Relaxed crystal structures

Ni3Zn2Al (P-3m1), relaxed in r2SCAN:
{"group": "P-3m1", "cell": {"a": 4.035, "c": 4.945}, "sites": [["Al", "1a", 0, 0, 0], ["Ni", "1b", 0, 0, 0.5], ["Ni", "2d", "1/3", "2/3", 0.1617], ["Zn", "2d", "1/3", "2/3", 0.6629]]}

Ni3Zn2Si (P-3m1), relaxed in r2SCAN:
{"group": "P-3m1", "cell": {"a": 3.985, "c": 4.926}, "sites": [["Si", "1a", 0, 0, 0], ["Ni", "1b", 0, 0, 0.5], ["Ni", "2d", "1/3", "2/3", 0.144], ["Zn", "2d", "1/3", "2/3", 0.6512]]}

MnNi3Al2 (P-3m1), relaxed in r2SCAN:
{"group": "P-3m1", "cell": {"a": 4.056, "c": 5.006}, "sites": [["Mn", "1a", 0, 0, 0], ["Ni", "1b", 0, 0, 0.5], ["Ni", "2d", "1/3", "2/3", 0.1704], ["Al", "2d", "1/3", "2/3", 0.6708]]}

Ni2PtZnAl2 (P-3m1), relaxed in r2SCAN:
{"group": "P-3m1", "cell": {"a": 4.132, "c": 5.127}, "sites": [["Zn", "1a", 0, 0, 0], ["Pt", "1b", 0, 0, 0.5], ["Ni", "2d", "1/3", "2/3", 0.1762], ["Al", "2d", "1/3", "2/3", 0.6901]]}
